Relaxed structures: I4/mmm In(110) on P4/nmm Ta2Se(001)

1 cell of In(110) on 1 of Ta2Se(001), with [1-1-1] along [100]; the film is strained by +1.8% and +0.9% in the plane and −2.3% along its normal. The learned potential PET-MAD placed the film on the substrate, for up to three pairs of terminations. DFT then relaxed up to 6 Å on each side of the interface, with the rest of the substrate held and the rest of the film rigid, and the same atoms of each slab alone.

The interface (In5Se4Ta8), relaxed in r2SCAN+rVV10:
17
Lattice="3.3664 0 0 0 3.3664 0 0 0 43.2" pbc="T T F"
Se 3.364 1.685 7.191
Ta 1.68 3.363 8.4
Ta 0.001 1.684 10.002
Ta 1.683 0 11.521
Ta 0 1.683 13.148
Se 1.683 0 14.361
Se 0 1.683 17.138
Ta 1.683 0 18.351
Ta 0 1.683 19.978
Ta 1.684 0 21.506
Ta 0.004 1.685 23.161
Se 1.688 0.002 24.35
In 0.011 1.688 26.927
In 1.716 0.017 29.248
In 0.091 1.729 31.591
In 1.774 0.038 33.872
In 0.091 1.726 36.175

The strained slab of I4/mmm In(110) alone (In5), relaxed in r2SCAN+rVV10:
5
Lattice="3.3664 0 0 0 3.3664 0 0 0 22.4" pbc="T T F"
In 0.064 1.715 6.412
In 1.748 0.032 8.826
In 0.065 1.715 11.2
In 1.749 0.024 13.48
In 0.066 1.712 15.784
